Relaxed crystal structures

RbScCrF6 (P4mm), relaxed in r2SCAN+U:
{"group": "P4mm", "cell": {"a": 4.024, "c": 9.071}, "sites": [["Rb", "1b", 0.5, 0.5, 0.255], ["Cr", "1a", 0, 0, -0.0015], ["Sc", "1a", 0, 0, 0.5437], ["F", "2c", 0.5, 0, 0.0259], ["F", "2c", 0.5, 0, 0.523], ["F", "1a", 0, 0, 0.3184], ["F", "1a", 0, 0, 0.756]]}

CrF4 (P21/c), relaxed in r2SCAN+U:
{"group": "P2_1/c", "cell": {"a": 5.595, "b": 4.836, "c": 5.271, "beta": 121.46}, "sites": [["Cr", "2a", 0, 0, 0], ["F", "4e", -0.11, 0.1993, 0.2375], ["F", "4e", 0.3346, 0.1362, 0.2082]]}
